Relaxed point defects in Lu3Au3Sb4 (R3m)

Each is one defect in a periodic cell, named by the atoms that it adds and removes. Nearby atoms may have rearranged, and its site needn't be the most stable one. Unless it was free, the lattice is the bulk crystal's, which may come from another functional.

One interstitial H atom (Au3HLu3Sb4), relaxed in r2SCAN with the lattice free:
11
Lattice="-4.3425 -7.5214 0.0001 13.0274 7.5214 -0.0006 17.3701 10.0284 3.8234" pbc="T T T"
Lu -1.818 -3.8 0.02
Lu 1.874 -3.8 0.02
Lu 4.37 0.523 0.02
H 0.028 -4.866 0.407
Sb 4.37 -2.359 1.325
Sb 6.916 1.185 1.964
Sb 10.51 1.185 1.964
Sb 13.055 5.595 1.964
Au 11.485 3.562 3.019
Au 14.626 3.562 3.019
Au 17.398 8.363 3.019
